Relaxed structures from a DFT study of these cases:
- tetraisopropoxohafnium adsorbed on a full inhibitor layer of (dimethylamino)trimethylsilane (bound by SiMe3(NMe2) + H* → SiC3H9* + C2H7N; 2.8 per nm²) on amorphous SiO2 with 4.1 OH per nm²
- the reaction O-H* + Hf(OiPr)4 → O-Hf(OiPr)3* + iPrOH (Hf(OiPr)4 = tetraisopropoxohafnium) at a full inhibitor layer of (dimethylamino)trimethylsilane (bound by SiMe3(NMe2) + H* → SiC3H9* + C2H7N; 2.8 per nm²) on amorphous SiO2 with 4.1 OH per nm²
- the reaction O-[C3H9Si]* + Hf(OiPr)4 → O-Hf(OiPr)3* + [C3H9Si]OiPr (Hf(OiPr)4 = tetraisopropoxohafnium) at a full inhibitor layer of (dimethylamino)trimethylsilane (bound by SiMe3(NMe2) + H* → SiC3H9* + C2H7N; 2.8 per nm²) on amorphous SiO2 with 4.1 OH per nm²
- tetraisopropoxohafnium adsorbed on a full inhibitor layer of (dimethylamino)trimethylsilane (bound by SiMe3(NMe2) + H* → SiC3H9* + C2H7N; 2.8 per nm²), less one molecule per cell, on amorphous SiO2 with 4.1 OH per nm²
- the reaction O-H* + Hf(OiPr)4 → O-Hf(OiPr)3* + iPrOH (Hf(OiPr)4 = tetraisopropoxohafnium) at a full inhibitor layer of (dimethylamino)trimethylsilane (bound by SiMe3(NMe2) + H* → SiC3H9* + C2H7N; 2.8 per nm²), less one molecule per cell, on amorphous SiO2 with 4.1 OH per nm²
- the reaction O-[C3H9Si]* + Hf(OiPr)4 → O-Hf(OiPr)3* + [C3H9Si]OiPr (Hf(OiPr)4 = tetraisopropoxohafnium) at a full inhibitor layer of (dimethylamino)trimethylsilane (bound by SiMe3(NMe2) + H* → SiC3H9* + C2H7N; 2.8 per nm²), less one molecule per cell, on amorphous SiO2 with 4.1 OH per nm²

They can include metastable forms and reference structures, such as a clean host or a free molecule. Learned potentials proposed many of the starting structures, and made any amorphous part.

A slab (C24H72HfO64Si33), relaxed in r2SCAN+rVV10 with the first 34 atoms held:
194
Lattice="12.0481 0 0 -0.1842 12.0409 0 0 0 32.5" pbc="T T F"
H 6.495 8.504 6
H 1.397 2.37 6.221
H 5.891 4.253 6.189
H 11.44 11.547 6.236
O 0.269 11.591 6.618
O 0.771 2.226 6.933
O 8.161 3.645 7.092
H 10.633 4.226 7.212
Si 6.606 3.958 7.436
Si 6.571 8.685 7.449
Si 0.771 0.764 7.654
O 7.192 10.182 7.744
H 2.94 4.14 7.884
Si 9.444 3.98 8.027
O 5.941 2.668 8.148
O 7.549 7.546 8.092
O 5.076 8.57 8.086
O 2.237 0.405 8.21
O 6.488 5.182 8.481
O 9.145 0.083 8.704
O 11.695 0.874 8.784
O 9.067 5.368 8.81
O 3.884 10.753 8.875
O 9.703 2.679 8.951
Si 7.654 6.183 8.968
Si 7.948 10.878 9.001
Si 3.326 0.06 9.347
Si 10.2 1.178 9.301
Si 4.285 9.267 9.312
O 8.806 9.659 9.647
O 2.968 8.441 9.835
O 6.863 11.426 10.101
O 5.329 9.28 10.562
O 2.308 11.819 10.685
Si 3.005 4.3 9.33
O 3.013 5.896 9.463
O 4.472 1.163 9.663
Si 5.358 2.519 9.66
O 4.371 3.743 9.989
O 1.791 3.606 10.153
O 7.3 6.463 10.514
Si 2.852 7.022 10.579
O 6.545 2.65 10.765
O 10.337 1.1 10.908
Si 9.213 9.489 11.21
O 1.416 6.777 11.297
O 10.692 10.043 11.474
O 11.751 3.256 11.593
O 4.144 7.033 11.579
Si 1.32 3.319 11.68
O 9.023 7.972 11.709
Si 7.111 11.479 11.717
O 9.05 3.176 11.783
Si 10.458 2.355 11.943
Si 7.69 7.079 11.943
Si 4.982 8.397 11.916
Si 7.599 2.466 11.98
Si 2.007 0.304 12.127
O 7.895 0.882 12.067
O 8.203 10.374 12.094
O 2.007 1.936 12.216
O 0.309 11.875 12.358
O 6.421 7.956 12.528
O 1.746 4.573 12.65
Si 1.201 6.11 12.77
Si 11.406 10.654 12.788
O 5.904 11.222 12.769
O 4.001 9.244 12.877
O 8.017 5.943 13.027
O 2.752 11.614 13.238
O 0.269 9.416 13.299
O 10.701 1.833 13.444
O 11.755 6.068 13.402
O 7.055 2.865 13.456
O 1.951 7.209 13.722
Si 3.363 10.283 13.943
O 10.341 11.277 13.861
Si 1.145 8.512 14.319
Si 5.923 11.319 14.414
Si 10.196 0.72 14.504
Si 8.367 6.091 14.615
O 6.074 0.837 14.818
O 8.645 1.107 14.796
Si 7.254 1.933 14.788
O 9.728 6.967 14.757
H 6.649 7.489 14.788
H 4.163 3.064 14.877
H 4.885 4.68 14.87
Si 11.274 6.555 14.9
O 2.28 9.512 14.874
O 4.519 10.736 14.953
O 7.119 10.509 15.106
H 1.96 0.801 15.153
O 8.716 4.71 15.336
O 7.121 6.853 15.335
O 0.074 7.89 15.351
C 4.443 3.911 15.51
H 1.36 2.399 15.593
H 8.04 4.128 15.73
O 10.933 0.813 15.915
H 3.522 4.32 15.934
H 9.732 9.58 15.89
C 1.638 1.42 15.994
O 11.582 5.438 16.007
O 7.039 2.856 16.103
H -0.031 10.231 16.335
H 2.506 1.55 16.643
Si 7.497 10.225 16.719
H 8.984 8.248 16.762
C 9.118 9.328 16.757
Si 0.214 0.613 16.878
Si 5.624 3.407 16.856
H 5.971 8.289 16.977
H 1.421 10.631 17.246
C 0.352 10.838 17.156
H 8.699 0.4 17.25
H 6.495 5.685 17.299
H 4.72 1.146 17.35
H 5.174 9.804 17.437
C 6.111 9.247 17.479
H 1.326 3.573 17.566
C 7.701 11.83 17.645
H 6.979 0.394 17.67
H 9.85 3.701 17.734
Si 11.673 5.403 17.666
H 9.674 9.613 17.653
C 4.917 2.056 17.923
C 6.146 4.846 17.905
H 2.051 5.155 17.868
H 0.633 7.641 18.026
C 1.201 4.509 18.108
H 10.924 7.737 18.104
H -0.138 10.481 18.065
H 9.281 5.307 18.169
H 3.966 2.402 18.343
C 10.11 4.603 18.292
H 11.463 2.398 18.423
C 11.785 7.123 18.373
C 11.839 1.381 18.517
H 5.304 5.198 18.508
H 6.328 9.051 18.532
H 3.385 11.005 18.542
H 6.945 4.556 18.591
H 7.957 11.574 18.679
H 5.57 1.799 18.761
H 11.06 0.782 18.997
H 0.654 1.4 19.185
H 1.243 4.289 19.177
H 3.733 8.62 19.156
H 8.532 8.082 19.3
H 2.029 9.077 19.349
H 10.181 4.352 19.354
H 8.059 2.278 19.535
H 11.827 7.065 19.465
C 3.423 10.711 19.603
C 3.041 9.244 19.723
H 10.107 10.042 19.862
O 4.74 10.903 20.047
H 1.453 11.499 20.041
H 2.966 0.609 20.31
C 8.458 7.859 20.366
C 2.481 11.603 20.396
C 7.915 2.137 20.619
H 9.207 7.101 20.61
H 7.467 7.444 20.563
H 9.623 0.84 20.832
O 7.01 1.074 20.798
H 6.347 3.613 20.784
H 3.077 8.941 20.773
C 10.041 9.747 20.912
O 7.671 10.06 20.911
H 7.978 4.263 21.021
H 9.999 2.553 21.071
H 10.85 9.044 21.122
C 9.251 1.777 21.249
C 7.329 3.405 21.214
C 8.683 9.119 21.187
Hf 6.235 11.321 21.177
H 10.183 10.635 21.529
H 2.512 11.32 21.452
H 9.128 1.653 22.328
H 7.215 3.291 22.295
H 8.626 8.859 22.255
O 5.678 11.244 23.01
H 3.508 0.212 23.848
H 5.574 1.694 23.933
H 3.469 10.531 24.237
C 5.329 11.621 24.32
H 7.121 1.011 24.46
C 3.823 11.53 24.497
C 6.04 0.974 24.61
H 5.807 10.908 25.008
H 3.54 11.741 25.53
H 5.82 1.27 25.638

A slab (C24H72HfO64Si33), relaxed in r2SCAN+rVV10 with the first 34 atoms held:
194
Lattice="12.0481 0 0 -0.1842 12.0409 0 0 0 32.5" pbc="T T F"
H 6.495 8.504 6
H 1.397 2.37 6.221
H 5.891 4.253 6.189
H 11.44 11.547 6.236
O 0.269 11.591 6.618
O 0.771 2.226 6.933
O 8.161 3.645 7.092
H 10.633 4.226 7.212
Si 6.606 3.958 7.436
Si 6.571 8.685 7.449
Si 0.771 0.764 7.654
O 7.192 10.182 7.744
H 2.94 4.14 7.884
Si 9.444 3.98 8.027
O 5.941 2.668 8.148
O 7.549 7.546 8.092
O 5.076 8.57 8.086
O 2.237 0.405 8.21
O 6.488 5.182 8.481
O 9.145 0.083 8.704
O 11.695 0.874 8.784
O 9.067 5.368 8.81
O 3.884 10.753 8.875
O 9.703 2.679 8.951
Si 7.654 6.183 8.968
Si 7.948 10.878 9.001
Si 3.326 0.06 9.347
Si 10.2 1.178 9.301
Si 4.285 9.267 9.312
O 8.806 9.659 9.647
O 2.968 8.441 9.835
O 6.863 11.426 10.101
O 5.329 9.28 10.562
O 2.308 11.819 10.685
Si 3.002 4.303 9.328
O 2.981 5.896 9.476
O 4.465 1.169 9.664
Si 5.349 2.525 9.653
O 4.373 3.756 9.983
O 1.8 3.582 10.143
O 7.304 6.458 10.517
Si 2.832 7.026 10.592
O 6.542 2.655 10.745
O 10.341 1.107 10.909
Si 9.227 9.499 11.212
O 1.395 6.78 11.319
O 10.7 10.048 11.518
O 11.748 3.279 11.554
O 4.134 7.032 11.58
O 9.042 3.197 11.74
Si 1.316 3.314 11.668
O 9.029 7.98 11.698
Si 7.119 11.484 11.718
Si 10.453 2.387 11.912
Si 7.693 7.094 11.937
Si 4.982 8.393 11.909
Si 7.597 2.479 11.952
Si 2.021 0.292 12.139
O 7.892 0.895 12.056
O 8.22 10.389 12.093
O 1.987 1.926 12.217
O 0.339 11.837 12.407
O 6.425 7.97 12.517
O 1.743 4.565 12.639
Si 1.188 6.097 12.794
O 5.933 11.209 12.79
O 4.01 9.249 12.863
Si 11.39 10.657 12.851
O 8.021 5.989 13.05
O 2.791 11.623 13.246
O 10.695 1.9 13.422
O 7.044 2.893 13.417
O 0.184 9.397 13.427
O 11.77 6.018 13.496
O 1.944 7.206 13.722
Si 3.389 10.278 13.942
O 10.333 11.356 13.887
Si 1.142 8.486 14.37
Si 5.949 11.332 14.434
Si 10.191 0.81 14.501
H 4.313 3.456 14.581
Si 8.354 6.21 14.632
O 6.059 0.862 14.787
O 8.632 1.166 14.784
Si 7.229 1.97 14.754
H 5.112 5.02 14.787
O 9.74 7.054 14.766
H 6.687 7.685 14.793
O 2.311 9.481 14.848
H 1.525 2.32 14.863
Si 11.256 6.54 14.976
O 4.556 10.704 14.96
O 7.166 10.589 15.166
C 4.564 4.232 15.31
O 7.13 7.021 15.332
H 1.146 11.516 15.25
O 8.648 4.836 15.386
O 0.142 7.81 15.45
H 7.962 4.207 15.675
H 3.626 4.661 15.669
H 0.599 3.491 15.801
O 10.929 0.994 15.908
C 1.224 2.6 15.878
O 6.987 2.918 16.04
O 11.372 5.408 16.103
H 9.559 8.916 16.16
H 3.98 8.318 16.272
H 10.153 10.571 16.296
C 1.106 11.658 16.329
H 2.134 2.864 16.419
H 2.934 6.894 16.391
Si 0.346 1.165 16.666
Si 5.557 3.525 16.715
H 4.668 6.756 16.726
C 9.463 9.844 16.722
Si 7.721 10.463 16.749
H 2.138 11.703 16.684
C 3.797 7.4 16.831
H 0.635 10.773 16.764
H 4.323 1.373 16.877
H 6.554 8.314 17.239
H 8.592 0.768 17.329
H 9.959 2.95 17.286
H 6.745 5.556 17.513
C 7.831 0.056 17.646
H 6.854 0.532 17.551
C 4.623 2.164 17.568
Si 10.966 5.202 17.707
C 6.59 9.314 17.671
H 5.577 9.724 17.679
H 8.756 4.127 17.79
H 9.25 7.003 17.84
H 9.777 9.652 17.752
H 3.728 2.6 18.021
C 9.777 3.792 17.955
C 6.115 4.782 17.957
H 1.424 8.139 18.011
H 2.465 9.565 17.959
H 1.029 3.999 18.275
H 10.849 7.622 18.273
C 3.524 7.714 18.287
H 5.203 1.721 18.38
H 5.24 5.275 18.387
C 10.181 6.762 18.361
C 0.065 1.281 18.5
H 1.194 5.738 18.471
C 2.306 8.608 18.458
C 0.512 4.897 18.614
H 4.398 8.222 18.714
H 6.921 9.228 18.71
H 7.802 11.895 18.711
H 11.491 0.44 18.818
H 11.642 2.199 18.841
H 6.668 4.3 18.768
H 1.028 1.188 19.01
H 9.843 3.43 18.985
O 3.338 6.505 19.002
H 9.94 6.629 19.42
H 2.108 8.792 19.517
H 0.326 4.789 19.688
H 3.022 1.762 20.005
H 6.394 6.611 20.232
O 3.342 3.719 20.44
Hf 3.289 5.638 20.714
H 0.176 7.174 20.831
H 5.309 2.04 20.916
C 3.182 2.395 20.889
H 1.073 2.649 21.263
H 6.751 4.384 21.29
C 6.271 6.487 21.319
H 8.156 5.441 21.507
C 4.453 1.934 21.584
O 4.904 6.238 21.594
O 1.76 6.241 21.722
H 6.068 8.606 21.666
C 1.961 2.294 21.789
C 7.105 5.299 21.768
C 0.52 6.902 21.841
H 7.734 8.013 21.766
H 4.377 0.888 21.889
H 11.434 5.06 21.87
C 6.693 7.777 22
H 1.788 1.262 22.102
H 1.451 8.817 22.195
H 4.635 2.544 22.474
C 11.548 5.966 22.468
H 10.573 6.453 22.547
H 2.102 2.909 22.683
C 0.699 8.174 22.654
H 11.81 8.729 22.72
H 7.027 5.172 22.85
H 6.59 7.682 23.083
H 11.874 5.676 23.469
H 1.031 7.926 23.664

A slab (C24H72HfO64Si33), relaxed in r2SCAN+rVV10 with the first 34 atoms held:
194
Lattice="12.0481 0 0 -0.1842 12.0409 0 0 0 32.5" pbc="T T F"
H 6.495 8.504 6
H 1.397 2.37 6.221
H 5.891 4.253 6.189
H 11.44 11.547 6.236
O 0.269 11.591 6.618
O 0.771 2.226 6.933
O 8.161 3.645 7.092
H 10.633 4.226 7.212
Si 6.606 3.958 7.436
Si 6.571 8.685 7.449
Si 0.771 0.764 7.654
O 7.192 10.182 7.744
H 2.94 4.14 7.884
Si 9.444 3.98 8.027
O 5.941 2.668 8.148
O 7.549 7.546 8.092
O 5.076 8.57 8.086
O 2.237 0.405 8.21
O 6.488 5.182 8.481
O 9.145 0.083 8.704
O 11.695 0.874 8.784
O 9.067 5.368 8.81
O 3.884 10.753 8.875
O 9.703 2.679 8.951
Si 7.654 6.183 8.968
Si 7.948 10.878 9.001
Si 3.326 0.06 9.347
Si 10.2 1.178 9.301
Si 4.285 9.267 9.312
O 8.806 9.659 9.647
O 2.968 8.441 9.835
O 6.863 11.426 10.101
O 5.329 9.28 10.562
O 2.308 11.819 10.685
Si 3.004 4.3 9.33
O 3.01 5.896 9.466
O 4.472 1.163 9.664
Si 5.358 2.519 9.66
O 4.37 3.744 9.987
O 1.79 3.606 10.153
O 7.299 6.464 10.514
Si 2.851 7.023 10.581
O 6.544 2.651 10.768
O 10.338 1.101 10.908
Si 9.215 9.489 11.209
O 1.416 6.779 11.302
O 10.694 10.04 11.467
O 11.751 3.257 11.596
O 4.142 7.034 11.582
Si 1.32 3.319 11.681
O 9.023 7.972 11.709
Si 7.113 11.478 11.718
O 9.05 3.176 11.779
Si 10.458 2.355 11.944
Si 7.69 7.08 11.943
Si 4.983 8.398 11.916
Si 7.599 2.465 11.981
Si 2.008 0.306 12.127
O 7.897 0.882 12.063
O 8.205 10.374 12.094
O 2.008 1.936 12.214
O 0.31 11.877 12.356
O 6.421 7.955 12.529
O 1.749 4.572 12.65
Si 1.203 6.109 12.775
Si 11.411 10.65 12.781
O 5.909 11.223 12.775
O 4.001 9.247 12.876
O 8.02 5.943 13.025
O 2.753 11.618 13.24
O 0.28 9.414 13.284
O 10.7 1.828 13.443
O 11.76 6.064 13.412
O 7.056 2.859 13.459
O 1.954 7.208 13.726
Si 3.365 10.286 13.943
O 10.342 11.269 13.851
Si 1.149 8.515 14.315
Si 5.925 11.318 14.421
Si 10.197 0.71 14.498
Si 8.372 6.09 14.612
O 6.075 0.836 14.826
O 8.646 1.094 14.792
Si 7.26 1.927 14.79
O 9.73 6.97 14.757
H 6.646 7.477 14.786
H 4.18 3.093 14.892
H 4.922 4.699 14.876
Si 11.277 6.562 14.905
O 2.281 9.516 14.873
O 4.52 10.735 14.955
O 7.118 10.507 15.116
H 1.963 0.86 15.186
O 8.729 4.709 15.331
O 7.126 6.848 15.335
O 0.071 7.903 15.345
C 4.472 3.938 15.52
H 1.342 2.447 15.64
H 8.057 4.121 15.722
O 10.935 0.798 15.907
H 3.558 4.36 15.946
H 9.742 9.618 15.876
C 1.625 1.466 16.031
O 11.588 5.458 16.025
O 7.057 2.852 16.105
H 0.004 10.246 16.35
H 2.485 1.596 16.691
H 9.027 8.27 16.747
C 9.142 9.353 16.748
Si 7.503 10.22 16.726
Si 0.203 0.628 16.891
Si 5.652 3.422 16.862
H 6.049 8.232 17.03
C 0.378 10.86 17.171
H 8.635 0.43 17.261
H 6.544 5.693 17.302
H 1.45 10.671 17.259
H 4.713 1.176 17.374
H 5.179 9.736 17.391
C 6.136 9.219 17.488
H 1.271 3.552 17.646
H 9.702 9.642 17.639
H 6.931 0.342 17.736
Si 11.688 5.449 17.684
C 7.678 11.819 17.67
H 9.824 3.797 17.793
C 4.929 2.087 17.937
C 6.199 4.854 17.909
H 2.059 5.117 17.86
H 0.717 7.662 17.989
C 1.188 4.518 18.141
H 11.015 7.815 18.101
H -0.104 10.494 18.081
H 9.295 5.423 18.2
C 10.107 4.703 18.332
H 11.383 2.402 18.411
H 3.987 2.452 18.359
C 11.861 7.177 18.361
C 11.762 1.387 18.517
H 5.368 5.208 18.526
H 3.479 10.938 18.47
H 7.006 4.555 18.581
H 6.329 9.084 18.556
H 7.979 11.554 18.69
H 5.581 1.825 18.775
H 10.964 0.779 18.953
H 0.543 1.408 19.227
H 1.236 4.349 19.22
H 8.527 8.102 19.232
H 3.86 8.623 19.287
H 10.178 4.47 19.398
H 2.142 9.051 19.395
H 11.924 7.133 19.452
H 8.126 2.252 19.582
C 3.49 10.735 19.552
C 3.139 9.274 19.782
H 10.069 10.08 19.854
H 1.486 11.482 19.883
H 2.946 0.666 20.047
O 4.788 10.998 20.018
C 2.502 11.664 20.238
C 8.465 7.841 20.291
H 9.228 7.088 20.503
H 7.483 7.404 20.48
C 7.977 2.156 20.669
H 6.345 3.569 20.749
O 7.117 1.066 20.892
H 3.15 9.056 20.854
C 10.022 9.736 20.891
O 7.646 10.006 20.924
H 9.742 0.951 20.962
H 7.945 4.298 20.964
H 10.032 2.688 21.12
H 10.844 9.037 21.059
C 7.33 3.426 21.196
C 8.677 9.075 21.155
Hf 6.269 11.33 21.197
C 9.32 1.888 21.329
H 2.527 11.493 21.318
H 10.159 10.598 21.546
H 8.635 8.775 22.212
H 7.212 3.362 22.281
H 9.189 1.809 22.412
O 5.68 11.225 23.02
H 3.776 0.752 23.64
H 6.138 1.629 24.048
H 3.229 11.089 23.962
C 5.286 11.641 24.305
C 3.798 11.953 24.308
H 7.366 0.545 24.72
C 6.304 0.796 24.735
H 5.474 10.807 24.995
H 3.641 0.174 25.311
H 6.038 1.117 25.744

A slab (C12H44O60Si33), relaxed in r2SCAN+rVV10 with the first 34 atoms held:
149
Lattice="12.0481 0 0 -0.1842 12.0409 0 0 0 27.5" pbc="T T F"
H 6.495 8.504 6
H 1.397 2.37 6.221
H 5.891 4.253 6.189
H 11.44 11.547 6.235
O 0.269 11.591 6.618
O 0.771 2.226 6.933
O 8.161 3.645 7.092
H 10.633 4.226 7.212
Si 6.606 3.958 7.436
Si 6.571 8.685 7.449
Si 0.771 0.764 7.654
O 7.192 10.182 7.743
H 2.94 4.14 7.884
Si 9.444 3.98 8.027
O 5.941 2.668 8.148
O 7.549 7.546 8.092
O 5.076 8.57 8.086
O 2.237 0.405 8.21
O 6.488 5.182 8.481
O 9.145 0.083 8.704
O 11.695 0.874 8.784
O 9.067 5.368 8.81
O 3.884 10.753 8.875
O 9.703 2.679 8.951
Si 7.654 6.183 8.968
Si 7.948 10.878 9
Si 3.326 0.06 9.347
Si 10.2 1.178 9.301
Si 4.285 9.267 9.312
O 8.806 9.659 9.647
O 2.968 8.441 9.835
O 6.863 11.426 10.101
O 5.329 9.28 10.562
O 2.308 11.819 10.685
Si 3.01 4.297 9.328
O 3.027 5.893 9.457
O 4.471 1.161 9.66
Si 5.359 2.515 9.659
O 4.372 3.739 9.99
O 1.793 3.602 10.145
O 7.288 6.482 10.503
Si 2.86 7.02 10.569
O 6.543 2.64 10.763
O 10.34 1.101 10.908
Si 9.197 9.488 11.219
O 1.414 6.779 11.268
O 10.669 10.04 11.516
O 11.738 3.273 11.566
O 4.138 7.035 11.582
Si 1.306 3.314 11.666
O 9.016 7.97 11.722
Si 7.103 11.489 11.72
O 9.039 3.178 11.758
Si 10.448 2.368 11.928
Si 7.684 7.074 11.94
Si 4.987 8.395 11.922
Si 7.591 2.467 11.984
Si 1.986 0.292 12.122
O 7.905 0.885 12.068
O 8.178 10.366 12.098
O 1.974 1.925 12.21
O 0.295 11.849 12.361
O 6.416 7.93 12.536
O 1.734 4.571 12.635
Si 1.19 6.108 12.733
Si 11.377 10.656 12.831
O 5.893 11.252 12.773
O 4.015 9.238 12.898
O 8.023 5.882 12.955
O 2.722 11.585 13.225
O 11.728 6.078 13.332
O 10.718 1.855 13.427
O 7.035 2.882 13.446
O 0.201 9.405 13.385
O 1.927 7.202 13.7
O 10.337 11.313 13.908
Si 3.354 10.277 13.95
Si 1.124 8.482 14.345
Si 5.906 11.379 14.418
Si 10.211 0.775 14.518
Si 8.516 5.691 14.483
O 9.117 4.202 14.697
O 6.11 0.891 14.817
O 8.668 1.151 14.818
Si 7.288 2.013 14.819
O 9.699 6.766 14.827
Si 11.283 6.469 14.862
O 2.273 9.483 14.879
O 4.489 10.801 14.945
H 4.124 3.093 15.046
H 4.861 4.691 15.016
H 9.972 4.127 15.138
H 6.538 6.496 15.08
O 7.069 10.537 15.14
H 1.917 0.456 15.174
O 0.073 7.78 15.37
O 7.246 5.967 15.457
C 4.44 3.93 15.675
O 11.006 0.951 15.902
O 11.59 5.234 15.857
H 1.814 2.004 15.993
C 1.774 0.923 16.149
O 7.064 2.887 16.144
H 3.545 4.344 16.145
H 11.617 10.133 16.053
H 9.457 9.081 16.284
H 8.195 7.913 16.672
H 2.624 0.638 16.771
Si 7.311 10.223 16.765
Si 0.161 0.386 16.894
Si 5.68 3.353 16.946
C 8.591 8.898 16.92
H 5.286 8.802 16.978
C -0.15 10.576 17.007
H 4.84 1.033 17.216
H 9.078 0.023 17.311
H 0.799 10.133 17.317
H 10.215 2.98 17.371
H 7.418 0.567 17.506
H 1.502 3.551 17.509
Si 11.57 5.074 17.527
C 5.717 9.636 17.537
H 9.21 4.401 17.633
H 4.961 10.421 17.589
C 7.902 11.756 17.645
H 6.542 5.552 17.723
H 11.136 10.278 17.731
H 1.946 5.234 17.803
C 4.984 1.89 17.876
C 10.157 3.928 17.91
H 10.35 7.185 17.938
C 1.206 4.462 18.029
H 8.934 8.872 17.959
H 0.037 7.43 18.121
C 6.135 4.657 18.191
H 4.013 2.15 18.308
C 11.269 6.731 18.312
C 11.963 1.064 18.61
H 5.914 9.288 18.555
H 5.638 1.585 18.696
H 0.073 2.137 18.692
H 7.956 11.549 18.718
H 5.255 4.938 18.777
H 6.88 4.265 18.889
H 10.956 0.841 18.97
H 10.108 3.7 18.978
H 1.253 4.268 19.104
H 0.623 0.57 19.283
H 11.165 6.617 19.394

A slab (C24H72HfO64Si33), relaxed in r2SCAN+rVV10 with the first 34 atoms held:
194
Lattice="12.0481 0 0 -0.1842 12.0409 0 0 0 32.5" pbc="T T F"
H 6.495 8.504 6
H 1.397 2.37 6.221
H 5.891 4.253 6.189
H 11.44 11.547 6.236
O 0.269 11.591 6.618
O 0.771 2.226 6.933
O 8.161 3.645 7.092
H 10.633 4.226 7.212
Si 6.606 3.958 7.436
Si 6.571 8.685 7.449
Si 0.771 0.764 7.654
O 7.192 10.182 7.744
H 2.94 4.14 7.884
Si 9.444 3.98 8.027
O 5.941 2.668 8.148
O 7.549 7.546 8.092
O 5.076 8.57 8.086
O 2.237 0.405 8.21
O 6.488 5.182 8.481
O 9.145 0.083 8.704
O 11.695 0.874 8.784
O 9.067 5.368 8.81
O 3.884 10.753 8.875
O 9.703 2.679 8.951
Si 7.654 6.183 8.968
Si 7.948 10.878 9.001
Si 3.326 0.06 9.347
Si 10.2 1.178 9.301
Si 4.285 9.267 9.312
O 8.806 9.659 9.647
O 2.968 8.441 9.835
O 6.863 11.426 10.101
O 5.329 9.28 10.562
O 2.308 11.819 10.685
Si 3.044 4.307 9.318
O 3.129 5.903 9.411
O 4.478 1.153 9.662
Si 5.366 2.504 9.653
O 4.383 3.723 10.005
O 1.804 3.655 10.13
Si 2.873 7.006 10.53
O 7.373 6.413 10.57
O 6.584 2.627 10.716
O 10.33 1.094 10.908
O 1.388 6.725 11.123
Si 9.179 9.463 11.225
O 11.748 3.276 11.518
O 10.646 10.061 11.479
Si 1.316 3.352 11.645
O 4.112 7.039 11.589
Si 7.101 11.476 11.713
O 9.066 3.182 11.791
O 9.005 7.958 11.778
Si 10.483 2.361 11.912
Si 4.962 8.406 11.916
Si 7.603 2.457 11.953
Si 7.669 7.056 12.046
Si 1.968 0.331 12.099
O 7.899 0.876 12.079
O 8.169 10.356 12.099
O 1.984 1.962 12.18
O 0.264 11.915 12.317
O 6.39 7.968 12.517
O 1.71 4.616 12.614
Si 1.132 6.15 12.618
O 5.863 11.217 12.72
Si 11.331 10.726 12.78
O 3.977 9.266 12.866
O 11.676 6.135 13.21
O 2.7 11.633 13.205
O 7.878 6.048 13.294
O 10.743 1.913 13.432
O 7.033 2.931 13.382
O 0.153 9.504 13.37
O 1.854 7.31 13.516
H 9.333 3.918 13.808
O 10.271 11.383 13.833
Si 3.325 10.316 13.909
H 4.55 3.508 14.278
H 5.315 6.335 14.301
H 3.56 6.431 14.348
Si 1.084 8.546 14.266
Si 5.886 11.39 14.357
Si 10.211 0.824 14.513
O 6.117 0.913 14.65
H 3.789 1.981 14.693
O 9.074 4.17 14.702
O 8.682 1.263 14.82
Si 7.266 2.057 14.755
Si 8.523 5.706 14.786
Si 11.361 6.438 14.802
O 2.243 9.522 14.829
O 9.798 6.716 14.914
O 4.467 10.834 14.906
C 4.446 6.342 14.964
H 1.704 0.233 15.074
C 4.06 2.96 15.086
O 7.057 10.629 15.12
H 3.139 3.497 15.329
O 0.1 7.795 15.299
H 4.522 8.437 15.422
H 4.407 5.388 15.48
O 11.913 5.213 15.672
H 9.458 9.504 15.686
O 11.041 0.88 15.879
H 6.445 7.067 15.954
C 4.521 7.483 15.951
C 1.755 0.582 16.105
H 1.993 1.642 16.065
O 6.796 2.862 16.067
O 7.664 5.899 16.119
H 8.379 8.221 16.159
H 11.537 9.904 16.259
H 2.454 7.374 16.509
C 8.815 9.157 16.498
H 2.582 0.057 16.585
Si 5.195 2.786 16.566
O 5.81 7.413 16.619
Si 7.508 10.433 16.723
Si 0.131 0.243 16.912
H 4.811 0.342 16.987
H 10.529 2.874 17.034
C 3.427 7.476 16.991
H 9.317 0.29 17.156
H 5.105 9.91 17.162
C 11.794 10.458 17.159
H 1.669 3.228 17.276
Si 11.875 4.915 17.309
H 5.107 5.147 17.304
H 7.649 0.776 17.4
H 9.508 4.25 17.425
H 2.253 4.887 17.359
H 9.417 8.934 17.371
H 0.692 10.055 17.535
C 8.166 11.989 17.508
C 4.843 1.26 17.57
C 10.464 3.775 17.645
H 3.428 8.397 17.574
C 1.49 4.201 17.731
H 3.563 6.64 17.676
C 5.014 4.17 17.78
C 5.999 10.047 17.77
H 11.025 10.238 17.901
H 0.432 7.232 17.959
H 3.872 1.381 18.06
H 10.73 6.999 18.072
Hf 7.08 6.298 18.193
C 11.699 6.519 18.234
H 4.038 4.166 18.261
H 5.59 1.144 18.359
H 6.125 9.15 18.372
H 5.81 10.879 18.451
C 12.025 0.999 18.607
H 5.762 4.044 18.565
H 8.249 11.784 18.579
H 0.266 2.045 18.665
H 10.448 3.477 18.695
H 1.626 4.103 18.811
O 8.287 7.612 18.948
H 11.003 0.906 18.984
H 8.458 2.265 18.974
O 7.811 4.776 19.105
H 0.628 0.43 19.279
H 11.788 6.32 19.305
O 5.642 6.716 19.416
H 6.894 2.302 19.8
H 2.981 6.305 19.778
H 9.378 9.903 19.757
C 7.959 2.524 19.906
H 3.91 8.716 19.869
H 7.618 10.021 19.935
C 8.163 3.995 20.22
C 8.428 8.047 20.294
C 8.519 9.562 20.341
H 9.232 4.163 20.42
H 3.931 4.993 20.496
H 10.562 7.817 20.495
C 3.653 6.043 20.598
C 4.891 6.93 20.583
H 8.358 1.897 20.707
C 4.525 8.401 20.714
H 5.422 9.021 20.729
H 9.648 6.331 20.786
C 9.651 7.411 20.936
H 7.534 7.735 20.853
H 6.299 4.287 21.259
C 7.367 4.427 21.442
H 5.514 6.653 21.448
H 8.647 9.904 21.37
H 3.11 6.166 21.537
H 3.967 8.575 21.636
H 7.542 5.48 21.667
H 9.663 7.617 22.009
H 7.651 3.834 22.314
